Relaxed structures from a DFT study of Zn(C2H5) adsorbed on Mo(110)

They can include metastable forms and reference structures, such as a clean host or a free molecule. Learned potentials proposed many of the starting structures, and made any amorphous part.

A slab (C2H5Mo64Zn), relaxed in rev-vdW-DF2 with the first 32 atoms held:
72
Lattice="10.9074 0 0 -3.6358 10.2836 0 0 0 25" pbc="T T F"
Mo 0 0 6
Mo 2.727 0 6
Mo 5.454 0 6
Mo 8.181 0 6
Mo -0.909 2.571 6
Mo 1.818 2.571 6
Mo 4.545 2.571 6
Mo 7.272 2.571 6
Mo -1.818 5.142 6
Mo 0.909 5.142 6
Mo 3.636 5.142 6
Mo 6.363 5.142 6
Mo -2.727 7.713 6
Mo 0 7.713 6
Mo 2.727 7.713 6
Mo 5.454 7.713 6
Mo 0.909 1.285 8.226
Mo 3.636 1.285 8.226
Mo 6.363 1.285 8.226
Mo 9.089 1.285 8.226
Mo 0 3.856 8.226
Mo 2.727 3.856 8.226
Mo 5.454 3.856 8.226
Mo 8.181 3.856 8.226
Mo -0.909 6.427 8.226
Mo 1.818 6.427 8.226
Mo 4.545 6.427 8.226
Mo 7.272 6.427 8.226
Mo -1.818 8.998 8.226
Mo 0.909 8.998 8.226
Mo 3.636 8.998 8.226
Mo 6.363 8.998 8.226
Mo 0.001 0 10.466
Mo 2.725 0.006 10.457
Mo 5.458 0.003 10.454
Mo 8.182 -0.001 10.464
Mo -0.908 2.569 10.464
Mo 1.818 2.571 10.463
Mo 4.545 2.572 10.463
Mo 7.27 2.572 10.463
Mo 0.912 5.139 10.462
Mo 3.634 5.143 10.468
Mo 6.362 5.141 10.463
Mo 9.088 5.136 10.454
Mo -0.001 7.713 10.461
Mo 2.731 7.711 10.461
Mo 5.453 7.713 10.463
Mo 8.174 7.713 10.458
Mo 0.91 1.28 12.601
Mo 3.621 1.29 12.603
Mo 6.362 1.277 12.597
Mo 9.083 1.29 12.602
Mo 0.001 3.861 12.604
Mo 2.733 3.852 12.602
Mo 5.455 3.855 12.605
Mo 8.188 3.859 12.597
Mo -0.909 6.409 12.6
Mo 1.814 6.43 12.611
Mo 4.551 6.423 12.602
Mo 7.263 6.44 12.603
Mo -1.812 8.994 12.623
Mo 0.926 9.004 12.599
Mo 3.631 8.995 12.604
Mo 6.367 8.999 12.601
Zn -0.332 7.948 14.81
H 1.425 5.918 16.389
H 2.282 7.467 16.455
C 0.113 7.643 16.716
C 1.439 6.903 16.883
H -0.729 7.076 17.145
H 0.131 8.632 17.2
H 1.671 6.727 17.948

A slab (C2H5Mo64Zn), relaxed in rev-vdW-DF2 with the first 32 atoms held:
72
Lattice="10.9074 0 0 -3.6358 10.2836 0 0 0 25" pbc="T T F"
Mo 0 0 6
Mo 2.727 0 6
Mo 5.454 0 6
Mo 8.181 0 6
Mo -0.909 2.571 6
Mo 1.818 2.571 6
Mo 4.545 2.571 6
Mo 7.272 2.571 6
Mo -1.818 5.142 6
Mo 0.909 5.142 6
Mo 3.636 5.142 6
Mo 6.363 5.142 6
Mo -2.727 7.713 6
Mo 0 7.713 6
Mo 2.727 7.713 6
Mo 5.454 7.713 6
Mo 0.909 1.285 8.226
Mo 3.636 1.285 8.226
Mo 6.363 1.285 8.226
Mo 9.089 1.285 8.226
Mo 0 3.856 8.226
Mo 2.727 3.856 8.226
Mo 5.454 3.856 8.226
Mo 8.181 3.856 8.226
Mo -0.909 6.427 8.226
Mo 1.818 6.427 8.226
Mo 4.545 6.427 8.226
Mo 7.272 6.427 8.226
Mo -1.818 8.998 8.226
Mo 0.909 8.998 8.226
Mo 3.636 8.998 8.226
Mo 6.363 8.998 8.226
Mo 2.727 0 10.463
Mo 5.454 0.001 10.463
Mo 8.179 0.001 10.463
Mo 1.821 2.567 10.461
Mo 4.543 2.572 10.468
Mo 7.271 2.57 10.463
Mo 9.997 2.566 10.454
Mo 0.908 5.142 10.461
Mo 3.639 5.14 10.462
Mo 6.362 5.142 10.463
Mo 9.083 5.142 10.457
Mo -2.726 7.712 10.466
Mo -0.002 7.719 10.458
Mo 2.731 7.716 10.454
Mo 5.456 7.712 10.464
Mo -3.634 10.282 10.464
Mo 0.91 1.29 12.604
Mo 3.642 1.281 12.602
Mo 6.364 1.284 12.605
Mo 9.097 1.288 12.597
Mo -0.001 3.837 12.598
Mo 2.723 3.859 12.611
Mo 5.46 3.852 12.602
Mo 8.171 3.869 12.603
Mo -0.902 6.423 12.624
Mo 1.834 6.433 12.601
Mo 4.54 6.425 12.604
Mo 7.277 6.428 12.601
Mo -1.817 8.993 12.601
Mo 0.894 9.002 12.603
Mo 3.635 8.989 12.597
Mo 6.356 9.003 12.602
Zn 0.578 5.37 14.81
H 1.791 2.993 16.44
H 3.023 4.266 16.397
C 0.987 5.013 16.715
C 2.081 3.96 16.88
H 0.043 4.7 17.188
H 1.278 5.979 17.158
H 2.308 3.777 17.945

A slab (C2H5Mo64Zn), relaxed in rev-vdW-DF2 with the first 32 atoms held:
72
Lattice="10.9074 0 0 -3.6358 10.2836 0 0 0 25" pbc="T T F"
Mo 0 0 6
Mo 2.727 0 6
Mo 5.454 0 6
Mo 8.181 0 6
Mo -0.909 2.571 6
Mo 1.818 2.571 6
Mo 4.545 2.571 6
Mo 7.272 2.571 6
Mo -1.818 5.142 6
Mo 0.909 5.142 6
Mo 3.636 5.142 6
Mo 6.363 5.142 6
Mo -2.727 7.713 6
Mo 0 7.713 6
Mo 2.727 7.713 6
Mo 5.454 7.713 6
Mo 0.909 1.285 8.226
Mo 3.636 1.285 8.226
Mo 6.363 1.285 8.226
Mo 9.089 1.285 8.226
Mo 0 3.856 8.226
Mo 2.727 3.856 8.226
Mo 5.454 3.856 8.226
Mo 8.181 3.856 8.226
Mo -0.909 6.427 8.226
Mo 1.818 6.427 8.226
Mo 4.545 6.427 8.226
Mo 7.272 6.427 8.226
Mo -1.818 8.998 8.226
Mo 0.909 8.998 8.226
Mo 3.636 8.998 8.226
Mo 6.363 8.998 8.226
Mo 5.452 0.001 10.468
Mo 1.817 2.571 10.461
Mo 4.549 2.569 10.461
Mo 7.271 2.571 10.463
Mo 9.992 2.571 10.458
Mo -1.817 5.141 10.466
Mo 0.907 5.148 10.458
Mo 3.64 5.145 10.454
Mo 6.365 5.141 10.464
Mo -2.725 7.711 10.464
Mo 0 7.713 10.463
Mo 2.728 7.714 10.463
Mo 5.453 7.714 10.463
Mo -0.906 10.281 10.462
Mo 4.544 10.283 10.463
Mo 7.27 10.278 10.454
Mo 0.909 1.267 12.599
Mo 3.633 1.288 12.611
Mo 6.369 1.281 12.602
Mo 9.08 1.298 12.603
Mo 0.006 3.852 12.624
Mo 2.744 3.863 12.599
Mo 5.449 3.854 12.604
Mo 8.186 3.857 12.601
Mo -0.908 6.422 12.601
Mo 1.803 6.432 12.603
Mo 4.545 6.419 12.597
Mo 7.265 6.432 12.602
Mo -1.817 9.003 12.604
Mo 0.915 8.994 12.602
Mo 3.637 8.997 12.605
Mo 6.371 9.001 12.597
Zn 1.491 2.803 14.809
H 3.127 0.657 16.366
H 4.097 2.14 16.394
C 1.954 2.478 16.707
C 3.226 1.643 16.849
H 1.084 1.978 17.161
H 2.058 3.466 17.182
H 3.473 1.46 17.91

A slab (C2H5Mo64Zn), relaxed in rev-vdW-DF2 with the first 32 atoms held:
72
Lattice="10.9074 0 0 -3.6358 10.2836 0 0 0 25" pbc="T T F"
Mo 0 0 6
Mo 2.727 0 6
Mo 5.454 0 6
Mo 8.181 0 6
Mo -0.909 2.571 6
Mo 1.818 2.571 6
Mo 4.545 2.571 6
Mo 7.272 2.571 6
Mo -1.818 5.142 6
Mo 0.909 5.142 6
Mo 3.636 5.142 6
Mo 6.363 5.142 6
Mo -2.727 7.713 6
Mo 0 7.713 6
Mo 2.727 7.713 6
Mo 5.454 7.713 6
Mo 0.909 1.285 8.226
Mo 3.636 1.285 8.226
Mo 6.363 1.285 8.226
Mo 9.089 1.285 8.226
Mo 0 3.856 8.226
Mo 2.727 3.856 8.226
Mo 5.454 3.856 8.226
Mo 8.181 3.856 8.226
Mo -0.909 6.427 8.226
Mo 1.818 6.427 8.226
Mo 4.545 6.427 8.226
Mo 7.272 6.427 8.226
Mo -1.818 8.998 8.226
Mo 0.909 8.998 8.226
Mo 3.636 8.998 8.226
Mo 6.363 8.998 8.226
Mo -0.001 0.001 10.466
Mo 2.725 0.001 10.464
Mo -0.902 2.571 10.457
Mo 1.818 2.571 10.463
Mo 4.541 2.573 10.462
Mo 7.272 2.57 10.461
Mo -1.816 5.147 10.454
Mo 0.91 5.143 10.463
Mo 3.638 5.141 10.468
Mo 6.36 5.145 10.461
Mo -2.728 7.714 10.464
Mo 0.001 7.712 10.463
Mo 2.726 7.712 10.463
Mo 5.454 7.713 10.463
Mo 1.813 10.28 10.454
Mo 4.547 10.278 10.458
Mo 0.903 1.285 12.601
Mo 3.641 1.288 12.604
Mo 6.346 1.28 12.601
Mo 9.082 1.29 12.624
Mo 0.009 3.844 12.603
Mo 2.721 3.861 12.602
Mo 5.457 3.854 12.611
Mo 8.182 3.876 12.596
Mo -0.917 6.425 12.597
Mo 1.817 6.428 12.605
Mo 4.539 6.432 12.602
Mo 7.27 6.423 12.604
Mo -1.811 8.994 12.602
Mo 0.909 9.007 12.597
Mo 3.651 8.994 12.603
Mo 6.362 9.003 12.601
Zn 7.595 2.35 14.808
H 5.154 3.525 16.343
H 6.417 4.767 16.4
C 7.165 2.73 16.704
C 6.094 3.811 16.842
H 6.841 1.775 17.148
H 8.108 3.022 17.192
H 5.852 4.007 17.901

A slab (C2H5Mo64Zn), relaxed in rev-vdW-DF2 with the first 32 atoms held:
72
Lattice="10.9074 0 0 -3.6358 10.2836 0 0 0 25" pbc="T T F"
Mo 0 0 6
Mo 2.727 0 6
Mo 5.454 0 6
Mo 8.181 0 6
Mo -0.909 2.571 6
Mo 1.818 2.571 6
Mo 4.545 2.571 6
Mo 7.272 2.571 6
Mo -1.818 5.142 6
Mo 0.909 5.142 6
Mo 3.636 5.142 6
Mo 6.363 5.142 6
Mo -2.727 7.713 6
Mo 0 7.713 6
Mo 2.727 7.713 6
Mo 5.454 7.713 6
Mo 0.909 1.285 8.226
Mo 3.636 1.285 8.226
Mo 6.363 1.285 8.226
Mo 9.089 1.285 8.226
Mo 0 3.856 8.226
Mo 2.727 3.856 8.226
Mo 5.454 3.856 8.226
Mo 8.181 3.856 8.226
Mo -0.909 6.427 8.226
Mo 1.818 6.427 8.226
Mo 4.545 6.427 8.226
Mo 7.272 6.427 8.226
Mo -1.818 8.998 8.226
Mo 0.909 8.998 8.226
Mo 3.636 8.998 8.226
Mo 6.363 8.998 8.226
Mo 0.001 -0.001 10.466
Mo 2.725 0.006 10.458
Mo 5.458 0.004 10.454
Mo 8.182 -0.001 10.464
Mo -0.908 2.569 10.464
Mo 1.818 2.571 10.463
Mo 4.545 2.572 10.463
Mo 7.271 2.572 10.462
Mo 0.912 5.138 10.461
Mo 3.634 5.143 10.468
Mo 6.362 5.141 10.463
Mo 9.088 5.136 10.454
Mo -0.001 7.714 10.46
Mo 2.73 7.711 10.462
Mo 5.453 7.713 10.463
Mo 8.174 7.713 10.457
Mo 0.909 1.282 12.601
Mo 3.621 1.29 12.603
Mo 6.362 1.276 12.597
Mo 9.083 1.29 12.602
Mo 0.002 3.86 12.604
Mo 2.733 3.852 12.603
Mo 5.455 3.855 12.605
Mo 8.188 3.859 12.597
Mo -0.91 6.407 12.595
Mo 1.814 6.429 12.611
Mo 4.551 6.423 12.602
Mo 7.263 6.44 12.603
Mo -1.81 8.995 12.624
Mo 0.925 9.004 12.601
Mo 3.631 8.995 12.604
Mo 6.369 8.999 12.601
Zn -0.332 7.935 14.808
H 1.995 6.549 16.345
H 0.623 5.431 16.422
C 0.069 7.533 16.706
C 1.035 6.358 16.851
H 0.482 8.458 17.14
H -0.896 7.334 17.199
H 1.262 6.153 17.912
